Relaxed structures from a DFT study of an O vacancy near the interface of amorphous HfO2 on amorphous InGa3Zn2O8

They can include metastable forms and reference structures, such as a clean host or a free molecule. Learned potentials proposed many of the starting structures, and made any amorphous part.

A periodic cell (Ga30Hf40In10O159Zn20), relaxed in r2SCAN:
259
Lattice="11 0 0 0 11 0 0 0 25.96" pbc="T T T"
O 6.276 8.359 0.001
Ga 0.849 4.864 0.166
O 0.637 1.322 0.439
Ga 1.829 9.397 0.601
O 4.248 10.966 0.744
Zn 4.771 1.87 0.797
O 4.492 5.74 0.773
O 10.303 5.878 0.938
O 0.352 8.277 0.907
O 3.422 8.455 0.948
In 9.779 2.412 1.121
O 7.721 9.909 1.301
O 1.812 5.598 1.636
Zn 7.342 0.8 1.731
O 7.158 5.857 1.713
Zn 7.061 7.981 1.806
In 9.793 9.76 1.818
O 3.217 2.118 2.105
Zn 5.676 4.616 2.102
O 1.361 10.443 2.051
Ga 1.493 1.321 2.186
O 6.089 2.63 2.252
Ga 0.476 6.84 2.268
Ga 4.445 9.902 2.298
O 0.634 3.084 2.363
O 9.027 7.712 2.365
O 9.335 0.83 2.503
O 8.918 3.745 2.538
Zn 2.574 3.921 2.488
In 3.448 6.803 2.533
Ga 8.874 5.641 2.552
O 5.194 8.13 2.887
O 5.842 0.086 3.002
O 1.702 7.931 3.105
Zn 4.714 1.819 3.428
O 4.141 4.818 3.369
O 10.644 5.797 3.587
Zn 7.684 2.867 3.712
Ga 1.498 9.688 3.827
Ga 0.125 4.037 3.886
O 10.38 9.627 3.912
O 3.459 10.155 3.91
O 1.156 0.852 4.118
O 8.186 6.041 4.323
In 9.174 7.909 4.516
Ga 6.834 10.626 4.475
In 10.067 0.742 4.572
O 7.225 8.859 4.582
O 1.89 3.872 4.699
Ga 5.563 7.957 4.707
O 3.157 6.699 4.842
O 7.962 1.037 4.979
O 10.137 2.971 5.018
O 6.523 3.631 5.012
Ga 3.387 4.945 5.15
O 4.019 1.674 5.186
Ga 7.146 5.242 5.564
O 1.533 9.21 5.632
O 5.787 6.468 5.728
Ga 4.065 10.675 5.726
In 1.987 1.882 5.757
Ga 2.679 7.898 6.097
O 4.439 8.73 6.118
O 5.902 10.908 6.062
Zn 5.103 2.969 6.186
O 9.692 7.929 6.516
O 10.439 0.195 6.601
Ga 7.296 1.006 6.791
Ga 10.292 3.428 6.799
O 3.945 4.409 6.835
Zn 0.006 9.329 6.789
O 2.88 0.23 7.069
O 7.968 5.125 7.233
O 10.573 5.178 7.211
O 0.877 2.621 7.332
Zn 5.553 7.488 7.366
O 6.249 2.294 7.569
O 8.988 2.351 7.613
Ga 9.186 6.528 7.59
O 2.019 7.366 7.72
O 8.03 10.842 8.08
Ga 9.779 0.705 8.234
O 7.394 7.559 8.186
Zn 0.947 5.819 8.309
Ga 2.302 10.457 8.646
In 7.639 3.626 8.709
O 0.522 9.774 8.675
Ga 4.125 4.702 8.769
O 4.54 6.709 8.82
Ga 7.742 9.215 8.882
Zn 1.688 2.626 8.998
O 3.685 2.897 9.149
Zn 5.341 1.759 9.166
O 10.259 6.851 9.227
Ga 2.878 7.453 9.4
O 3.545 9.255 9.388
O 5.925 4.622 9.528
O 2.41 5.455 9.608
O 1.955 0.77 9.886
Ga 10.882 8.642 10.009
O 9.85 1.001 10.072
In 6.307 6.632 10.098
O 7.078 2.115 10.15
O 9.089 9.233 10.18
O 6.434 8.976 10.278
O 4.779 0.631 10.545
O 8.858 4.166 10.484
O 1.473 7.819 10.641
Ga 9.556 5.882 10.703
Ga 4.793 9.836 10.695
O 1.145 3.132 10.772
Ga 8.218 0.943 11.004
Zn 0.49 0.391 11.056
O 8.104 6.878 11.131
In 3.276 1.968 11.173
Ga 1.872 4.804 11.406
Zn 7.284 3.505 11.625
O 3.558 3.998 11.714
O 10.997 5.326 11.701
Ga 7.959 8.803 11.681
O 5.109 6.695 11.822
O 0.178 9.584 11.87
In 10.299 3.108 12.018
O 7.647 10.656 12.188
O 4.545 9.345 12.4
O 8.356 2.064 12.528
Ga 4.752 5.073 12.503
Ga 1.187 8.029 12.526
O 0.055 1.259 12.783
O 2.909 0.936 12.935
O 2.135 6.308 12.857
O 6.263 4.168 13.006
Zn 5.72 8.004 13.2
O 1.3 3.698 13.354
O 10.623 7.399 13.426
O 7.615 8.231 13.37
Zn 10.429 10.411 13.448
Zn 3.487 10.197 13.665
O 9.719 4.172 13.814
Hf 0.266 5.495 13.878
Hf 7.439 0.789 14.093
Hf 1.605 1.916 14.093
O 2.146 8.612 14.09
O 4.313 5.246 14.361
Zn 8.965 7.479 14.536
O 5.76 2.02 14.706
Hf 3.191 6.903 14.735
O 8.965 10.666 14.708
O 4.938 7.934 14.969
Hf 5.733 4.011 15.05
O 0.566 10.777 15.054
O 8.494 2.114 15.348
O 6.141 10.601 15.274
O 1.674 5.646 15.386
O 3.071 2.444 15.497
O 7.328 5.047 15.613
O 10.083 5.934 15.621
O 3.322 10.57 15.553
O 0.443 2.169 15.758
Hf 9.134 4.077 15.812
Hf 9.973 0.833 16.103
Hf 4.621 0.987 16.111
O 7.973 7.888 16.145
Hf 1.579 9.445 16.171
Hf 6.179 8.848 16.429
O 2.72 7.661 16.623
O 0.008 8.092 16.712
O 5.405 3.935 17.043
Hf 1.846 2.979 17.15
O 10.961 4.096 17.06
Hf 0.684 6.183 17.087
O 10.139 10.367 17.497
O 5.957 1.195 17.615
O 5.494 7.166 17.554
O 8.448 4.251 17.734
Hf 9.146 8.48 17.743
Hf 6.854 5.602 17.813
O 9.539 1.815 17.883
O 3.506 1.857 17.892
O 4.959 9.691 17.94
O 7.506 9.686 17.9
O 2.159 10.084 17.912
O 2.184 4.811 18.026
Hf 3.699 8.065 18.45
O 1.063 1.78 18.572
O 8.247 6.833 18.682
Hf 5.277 2.826 18.81
Hf 10.067 3.63 18.909
O 10.758 5.751 18.919
O 1.665 7.505 19.005
Hf 6.404 10.919 19.21
Hf 10.069 0.4 19.256
Hf 2.676 0.493 19.327
O 6.091 4.743 19.439
O 10.139 8.431 19.551
O 3.844 6.427 19.669
O 6.92 2.084 19.798
Hf 1.781 5.608 19.931
O 4.629 0.921 20.001
O 3.264 9.406 20.106
O 8.353 10.794 20.113
O 0.774 10.778 20.192
O 0.734 3.888 20.345
O 8.871 4.517 20.287
O 4.184 3.425 20.441
O 9.87 2.064 20.458
Hf 9.459 6.499 20.458
Hf 0.975 8.761 20.514
O 6.122 9.738 20.924
O 2.366 1.581 21.16
Hf 4.738 5.31 21.183
Hf 7.602 3.255 21.276
O 0.404 6.788 21.284
O 8.043 7.678 21.326
Hf 0.562 2.271 21.543
O 2.661 5.594 21.755
Hf 8.072 9.631 21.803
Hf 4.368 9.037 21.885
O 10.235 9.462 21.942
Hf 4.215 1.995 22.016
O 6.632 4.895 21.995
O 5.279 7.168 22.014
O 2.28 8.442 22.158
O 6.23 2.128 22.509
O 9.126 5.726 22.504
O 4.231 10.952 22.56
O 8.723 2.786 22.911
O 4.228 3.955 22.906
Hf 7.212 6.675 22.962
O 0.509 3.457 23.14
Hf 1.633 6.769 23.084
O 0.411 0.932 23.262
O 7.12 8.724 23.457
O 8.607 10.793 23.473
Hf 10.622 10.151 23.735
Hf 9.687 4.346 23.834
O 0.354 8.223 23.996
O 4.253 8.9 24.042
O 3.186 1.706 24.071
Hf 7.148 2.196 24.391
O 3.089 6.348 24.423
O 0.289 5.797 24.493
O 5.766 5.961 24.482
Hf 3.916 10.83 24.591
Hf 1.278 2.148 24.704
O 6.052 0.328 24.761
Hf 4.14 4.494 24.779
O 8.427 6.692 24.76
O 8.026 3.976 24.983
O 1.92 10.322 24.985
Hf 7.457 9.909 25.131
O 5.473 3.04 25.379
Hf 10.172 7.373 25.387
Hf 4.595 7.456 25.427
O 9.537 9.418 25.427
O 10.669 3.489 25.528
O 2.326 3.823 25.501
Zn 7.206 5.502 25.805
O 8.202 1.346 25.941

A periodic cell (Ga30Hf40In10O159Zn20, charge +2), relaxed in HSE06:
259
Lattice="11 0 0 0 11 0 0 0 25.96" pbc="T T T"
O 8.186 1.429 0.029
O 6.224 8.367 0.011
Ga 0.818 4.909 0.097
O 0.603 1.338 0.484
Ga 1.808 9.429 0.611
Zn 4.792 1.862 0.783
O 4.457 5.768 0.821
O 4.284 10.96 0.754
O 10.269 5.919 0.911
O 0.296 8.342 0.92
O 3.388 8.472 0.969
In 9.782 2.424 1.122
O 7.733 9.877 1.289
O 1.773 5.668 1.554
Zn 7.343 0.758 1.694
O 7.159 5.85 1.718
Zn 7.055 7.956 1.772
In 9.771 9.755 1.823
O 3.213 2.101 2.077
Zn 5.629 4.644 2.087
O 1.378 10.459 2.083
Ga 1.486 1.334 2.209
Zn 2.596 3.947 2.151
Ga 0.43 6.856 2.241
O 6.05 2.667 2.287
Ga 4.442 9.902 2.29
O 0.689 3.108 2.395
O 9.027 7.707 2.404
O 9.331 0.823 2.509
O 8.91 3.738 2.522
In 3.403 6.819 2.52
Ga 8.881 5.63 2.556
O 5.164 8.14 2.894
O 5.849 0.103 2.99
O 1.662 7.919 3.114
O 4.016 4.773 3.329
Zn 4.66 1.841 3.42
O 10.652 5.765 3.552
Zn 7.627 2.919 3.662
Ga 1.48 9.68 3.82
Ga 0.174 4.036 3.909
O 10.35 9.637 3.916
O 3.465 10.168 3.914
O 1.134 0.863 4.148
O 8.216 6.03 4.339
In 9.131 7.925 4.514
Ga 6.811 10.636 4.464
In 10.046 0.75 4.559
O 7.195 8.876 4.591
Ga 5.532 7.967 4.697
O 3.209 6.709 4.82
O 1.796 3.891 4.908
O 7.948 1.016 4.986
O 10.14 2.961 5.007
O 6.527 3.651 5.024
Ga 3.317 4.934 5.109
O 3.983 1.708 5.191
Ga 7.155 5.256 5.568
O 1.534 9.204 5.614
O 5.821 6.498 5.711
Ga 4.04 10.686 5.708
In 1.962 1.885 5.772
O 5.864 10.938 6.03
Ga 2.686 7.898 6.064
O 4.434 8.738 6.109
Zn 5.093 2.991 6.185
O 9.704 7.893 6.486
O 10.361 0.151 6.577
Ga 7.266 1.01 6.773
Ga 10.292 3.404 6.783
O 3.961 4.454 6.792
Zn 0.004 9.316 6.769
O 2.855 0.223 7.043
O 7.964 5.138 7.238
O 10.56 5.133 7.25
O 0.808 2.504 7.359
Zn 5.55 7.47 7.353
O 6.242 2.296 7.555
O 8.952 2.355 7.579
Ga 9.192 6.518 7.579
O 2.037 7.349 7.677
O 7.985 10.838 8.047
O 7.384 7.583 8.148
Ga 9.732 0.716 8.188
Zn 0.932 5.847 8.303
O 0.544 9.743 8.644
Ga 2.298 10.465 8.635
In 7.629 3.629 8.7
Ga 4.107 4.721 8.73
O 4.533 6.734 8.814
Ga 7.734 9.216 8.864
Zn 1.681 2.625 8.993
O 3.668 2.921 9.11
Zn 5.34 1.821 9.183
O 10.243 6.854 9.205
O 5.909 4.65 9.436
Ga 2.868 7.467 9.368
O 3.532 9.265 9.367
O 2.409 5.457 9.571
O 1.946 0.773 9.865
O 9.836 0.969 10.006
Ga 10.883 8.654 9.998
O 7.078 2.14 10.146
In 6.286 6.627 10.089
O 9.086 9.234 10.136
O 6.423 8.998 10.235
O 8.823 4.197 10.431
O 4.739 0.645 10.499
O 1.465 7.8 10.605
Ga 9.541 5.883 10.688
Ga 4.787 9.857 10.67
O 1.139 3.142 10.758
Zn 0.473 0.386 11.023
Ga 8.235 0.977 10.982
O 8.089 6.899 11.057
In 3.252 1.972 11.164
Ga 1.868 4.812 11.386
Ga 7.948 8.833 11.637
Zn 7.347 3.528 11.659
O 3.547 3.991 11.682
O 10.975 5.309 11.677
O 5.118 6.658 11.805
O 0.169 9.559 11.822
In 10.351 3.111 12.075
O 7.652 10.684 12.143
O 4.552 9.337 12.358
O 8.423 2.077 12.493
Ga 4.739 5.047 12.503
Ga 1.182 8.003 12.5
O 0.085 1.234 12.746
O 2.12 6.279 12.816
O 2.92 0.934 12.907
O 6.241 4.136 12.996
Zn 5.723 7.994 13.174
O 7.621 8.232 13.304
O 1.265 3.663 13.352
O 10.618 7.384 13.39
Zn 10.459 10.408 13.43
Zn 3.493 10.18 13.635
O 9.699 4.192 13.803
Hf 0.265 5.491 13.872
O 2.148 8.592 14.043
Hf 7.446 0.782 14.094
Hf 1.621 1.877 14.105
O 4.309 5.241 14.345
Zn 8.958 7.489 14.503
O 5.772 2.017 14.718
Hf 3.196 6.906 14.723
O 8.981 10.67 14.678
O 4.946 7.925 14.939
O 0.586 10.784 15.032
Hf 5.723 4.004 15.059
O 8.509 2.105 15.33
O 6.158 10.599 15.255
O 1.673 5.663 15.368
O 3.078 2.433 15.483
O 3.32 10.567 15.518
O 7.321 5.029 15.615
O 10.089 5.922 15.608
O 0.454 2.16 15.756
Hf 9.131 4.074 15.813
Hf 9.981 0.828 16.094
Hf 4.625 0.969 16.106
O 7.987 7.902 16.115
Hf 1.588 9.438 16.165
Hf 6.184 8.834 16.419
O 2.741 7.678 16.598
O 0.017 8.082 16.701
O 5.403 3.945 17.05
Hf 1.848 2.973 17.144
O 10.958 4.088 17.053
Hf 0.672 6.165 17.076
O 5.508 7.162 17.541
O 10.135 10.36 17.482
O 5.956 1.193 17.61
O 8.454 4.247 17.732
Hf 9.147 8.473 17.727
Hf 6.852 5.581 17.819
O 3.508 1.848 17.873
O 9.551 1.809 17.872
O 4.957 9.688 17.908
O 7.499 9.667 17.885
O 2.163 10.081 17.895
O 2.17 4.809 18.011
Hf 3.704 8.057 18.438
O 1.077 1.783 18.567
O 8.251 6.825 18.67
Hf 5.271 2.812 18.807
Hf 10.074 3.622 18.91
O 10.763 5.739 18.922
O 1.672 7.495 18.989
Hf 10.062 0.394 19.247
Hf 6.393 10.905 19.186
Hf 2.668 0.49 19.312
O 6.11 4.713 19.454
O 10.137 8.415 19.538
O 3.844 6.407 19.645
O 6.903 2.074 19.808
Hf 1.776 5.603 19.918
O 4.618 0.92 19.99
O 3.273 9.392 20.089
O 8.339 10.784 20.088
O 0.772 10.763 20.166
O 8.882 4.507 20.297
O 9.899 2.048 20.445
O 4.18 3.422 20.436
O 0.738 3.883 20.353
Hf 9.45 6.5 20.446
Hf 0.971 8.753 20.484
O 6.107 9.732 20.898
O 2.364 1.558 21.162
Hf 4.719 5.313 21.17
Hf 7.561 3.281 21.26
O 0.398 6.794 21.278
O 8.034 7.673 21.33
Hf 0.573 2.267 21.541
O 2.656 5.617 21.745
Hf 8.044 9.63 21.774
Hf 4.362 9.042 21.877
O 10.204 9.471 21.92
Hf 4.213 1.986 21.995
O 6.601 4.912 22.004
O 5.254 7.169 22.012
O 2.27 8.457 22.138
O 6.215 2.154 22.526
O 9.1 5.732 22.524
O 4.243 10.954 22.572
O 8.705 2.783 22.885
O 4.193 3.946 22.892
Hf 7.185 6.684 22.952
Hf 1.625 6.796 23.059
O 0.531 3.435 23.159
O 0.398 0.933 23.282
O 7.048 8.741 23.42
O 8.57 10.782 23.459
Hf 10.578 10.161 23.701
Hf 9.695 4.318 23.791
O 0.36 8.258 24.002
O 3.187 1.716 24.096
O 4.21 8.901 24.05
Hf 7.144 2.22 24.387
O 3.055 6.329 24.436
O 0.256 5.82 24.459
O 5.726 5.96 24.51
Hf 3.927 10.838 24.592
Hf 1.278 2.124 24.726
Hf 4.124 4.489 24.742
O 6.07 0.341 24.788
O 8.373 6.801 24.766
O 8.03 4.012 24.94
O 1.94 10.388 25.034
Hf 7.432 9.866 25.092
O 5.471 3.068 25.394
Hf 10.148 7.404 25.36
Hf 4.55 7.456 25.425
O 9.511 9.438 25.405
O 10.666 3.5 25.527
O 2.327 3.814 25.575
Zn 7.222 5.526 25.79

A periodic cell (Ga30Hf40In10O159Zn20, charge +1, net moment 1 μB), relaxed in HSE06:
259
Lattice="11 0 0 0 11 0 0 0 25.96" pbc="T T T"
O 6.245 8.403 0.009
Ga 0.848 4.85 0.16
O 0.61 1.335 0.395
Ga 1.782 9.37 0.565
O 4.489 5.747 0.733
O 4.296 10.985 0.673
O 10.26 5.854 0.933
O 0.443 8.124 0.868
O 3.415 8.46 0.907
Zn 4.752 1.892 0.977
In 9.74 2.427 1.099
O 7.7 9.957 1.293
Zn 7.28 0.833 1.709
O 1.802 5.51 1.651
O 7.16 5.84 1.7
Zn 7.052 7.961 1.766
In 9.767 9.791 1.82
O 1.04 10.381 1.968
Ga 1.391 1.285 2.138
O 6.193 2.619 2.144
Zn 5.666 4.579 2.054
Ga 4.484 9.767 2.097
O 3.136 2.023 2.18
Ga 0.495 6.773 2.257
O 0.579 3.013 2.4
In 3.448 6.761 2.426
O 8.977 7.769 2.353
O 9.324 0.849 2.482
O 8.921 3.741 2.549
Ga 8.88 5.635 2.517
Zn 2.581 3.84 2.689
O 5.202 8.069 2.855
O 5.771 0.038 3.011
O 1.716 7.839 3.139
O 4.187 4.907 3.366
O 10.58 5.798 3.544
O 3.332 10.168 3.482
Zn 7.533 2.914 3.574
Zn 4.056 1.014 3.678
Ga 1.506 9.642 3.729
Ga 0.108 4.059 3.871
O 10.275 9.617 3.965
O 1.14 0.748 4.111
O 8.182 6.045 4.298
In 10.052 0.753 4.504
In 9.025 7.955 4.495
Ga 6.709 10.621 4.51
O 1.846 4.251 4.576
Ga 5.416 7.847 4.701
O 7.064 8.859 4.715
O 3.474 6.905 4.883
O 8.001 0.911 4.98
O 10.207 2.941 5.027
O 6.624 3.553 5.096
Ga 3.402 5.06 5.138
O 3.703 1.975 5.25
Ga 7.218 5.189 5.55
O 1.588 9.283 5.58
O 5.894 6.424 5.732
In 1.915 1.302 5.976
O 5.86 0.206 6.053
Zn 5.053 2.956 6.129
Ga 2.754 8.03 6.121
O 4.556 8.706 6.34
O 9.714 7.89 6.466
O 10.649 0.253 6.585
Zn 0.018 9.299 6.701
Ga 7.406 1.147 6.755
Ga 10.4 3.371 6.783
O 4.012 4.539 6.821
O 8.002 5.134 7.244
Ga 4.698 10.382 7.186
O 0.97 2.559 7.327
O 10.588 5.109 7.282
O 2.963 0.032 7.353
Zn 5.664 7.291 7.391
O 9.018 2.31 7.566
O 6.281 2.364 7.563
Ga 9.211 6.525 7.58
O 2.056 7.415 7.705
O 8.113 10.798 7.943
Ga 9.826 0.653 8.196
O 7.452 7.556 8.212
Zn 0.969 5.864 8.275
In 7.664 3.631 8.693
Ga 4.16 4.71 8.737
O 0.453 9.753 8.676
O 4.562 6.708 8.869
Ga 7.72 9.242 8.857
Ga 2.205 10.373 8.892
Zn 1.723 2.647 9.018
Zn 5.369 1.762 9.15
O 3.709 2.918 9.152
O 10.249 6.856 9.214
Ga 2.881 7.414 9.421
O 5.96 4.651 9.499
O 3.514 9.215 9.529
O 2.412 5.467 9.588
O 1.916 0.788 9.981
O 9.846 0.971 10.018
Ga 10.832 8.629 10.025
O 7.101 2.116 10.124
In 6.309 6.629 10.151
O 9.061 9.246 10.157
O 6.442 8.992 10.268
O 8.843 4.183 10.443
O 4.754 0.657 10.539
O 1.437 7.816 10.623
Ga 9.548 5.877 10.689
Ga 4.837 9.87 10.736
O 1.119 3.171 10.758
Ga 8.248 0.977 10.996
Zn 0.428 0.413 11.105
O 8.114 6.891 11.111
In 3.285 1.99 11.198
Ga 1.855 4.818 11.407
Zn 7.3 3.516 11.622
O 3.541 4.012 11.702
O 10.975 5.337 11.698
Ga 7.957 8.837 11.664
O 5.111 6.695 11.847
O 0.141 9.57 11.853
In 10.323 3.136 12.076
O 7.66 10.691 12.164
O 4.633 9.401 12.438
O 8.396 2.096 12.497
Ga 4.729 5.073 12.522
Ga 1.177 8.019 12.518
O 0.038 1.267 12.803
O 2.126 6.298 12.829
O 2.899 0.945 12.927
O 6.231 4.148 12.983
Zn 5.748 8.01 13.231
O 1.271 3.689 13.348
O 7.644 8.241 13.336
O 10.628 7.406 13.425
Zn 10.444 10.397 13.472
Zn 3.496 10.204 13.67
O 9.704 4.205 13.812
Hf 0.266 5.508 13.886
O 2.161 8.614 14.048
Hf 7.437 0.79 14.106
Hf 1.606 1.906 14.116
O 4.314 5.255 14.365
Zn 8.961 7.479 14.544
O 5.763 2.026 14.713
Hf 3.196 6.921 14.738
O 8.968 10.678 14.704
O 4.943 7.935 14.976
Hf 5.737 4.016 15.059
O 0.585 10.799 15.05
O 8.498 2.118 15.334
O 6.154 10.612 15.274
O 1.673 5.676 15.376
O 3.062 2.446 15.495
O 7.331 5.045 15.604
O 10.086 5.936 15.618
O 3.321 10.582 15.551
O 0.435 2.187 15.756
Hf 9.138 4.081 15.822
Hf 9.974 0.844 16.104
Hf 4.624 0.993 16.122
O 7.975 7.909 16.143
Hf 1.583 9.451 16.185
Hf 6.179 8.855 16.456
O 2.729 7.686 16.608
O 0.012 8.096 16.708
O 5.409 3.938 17.039
O 10.961 4.106 17.059
Hf 0.681 6.185 17.093
Hf 1.843 2.986 17.156
O 10.138 10.372 17.486
O 5.956 1.197 17.619
O 5.5 7.171 17.556
O 8.449 4.259 17.726
Hf 9.146 8.486 17.747
Hf 6.854 5.601 17.824
O 9.543 1.822 17.873
O 3.508 1.867 17.883
O 4.957 9.692 17.941
O 7.504 9.686 17.909
O 2.16 10.087 17.909
O 2.177 4.825 18.012
Hf 3.695 8.065 18.457
O 1.067 1.775 18.555
O 8.249 6.835 18.677
Hf 5.279 2.824 18.815
Hf 10.067 3.636 18.913
O 10.757 5.752 18.918
O 1.666 7.504 18.994
Hf 10.074 0.407 19.248
Hf 6.41 10.927 19.225
Hf 2.678 0.499 19.323
O 6.097 4.734 19.438
O 10.139 8.428 19.547
O 3.84 6.427 19.668
O 6.915 2.08 19.807
Hf 1.779 5.614 19.93
O 4.629 0.929 19.987
O 3.267 9.407 20.097
O 8.365 10.796 20.114
O 0.778 10.779 20.173
O 0.737 3.887 20.326
O 8.871 4.514 20.283
O 9.888 2.064 20.442
O 4.191 3.435 20.439
Hf 9.459 6.497 20.454
Hf 0.967 8.766 20.516
O 6.139 9.748 20.929
O 2.368 1.591 21.134
Hf 4.728 5.319 21.194
Hf 7.578 3.274 21.281
O 0.406 6.786 21.272
O 8.055 7.684 21.324
Hf 0.566 2.272 21.53
O 2.654 5.597 21.751
Hf 8.097 9.628 21.803
Hf 4.372 9.051 21.873
O 10.266 9.464 21.934
Hf 4.208 2.006 22.007
O 6.622 4.917 21.991
O 5.277 7.183 22.011
O 2.276 8.439 22.145
O 6.215 2.156 22.513
O 9.121 5.727 22.5
O 4.236 10.966 22.535
O 8.692 2.8 22.908
O 4.224 3.967 22.901
Hf 7.219 6.69 22.951
O 0.481 3.452 23.128
Hf 1.622 6.772 23.076
O 0.425 0.927 23.236
O 7.138 8.731 23.459
O 8.66 10.747 23.486
Hf 10.651 10.148 23.738
Hf 9.67 4.342 23.832
O 3.164 1.71 24.029
O 0.344 8.214 23.988
O 4.246 8.925 24.017
Hf 7.093 2.222 24.41
O 3.081 6.353 24.413
O 0.287 5.791 24.497
O 5.767 5.971 24.468
Hf 3.926 10.862 24.568
O 6.077 0.324 24.704
Hf 1.265 2.163 24.676
Hf 4.123 4.485 24.777
O 8.42 6.702 24.751
O 8.017 3.977 24.991
O 1.923 10.321 24.983
Hf 7.482 9.936 25.128
O 5.412 3.022 25.409
Hf 10.175 7.361 25.387
Hf 4.606 7.459 25.352
O 10.658 3.493 25.524
O 2.313 3.817 25.468
O 9.587 9.424 25.491
Zn 7.212 5.514 25.79
O 8.201 1.349 25.907
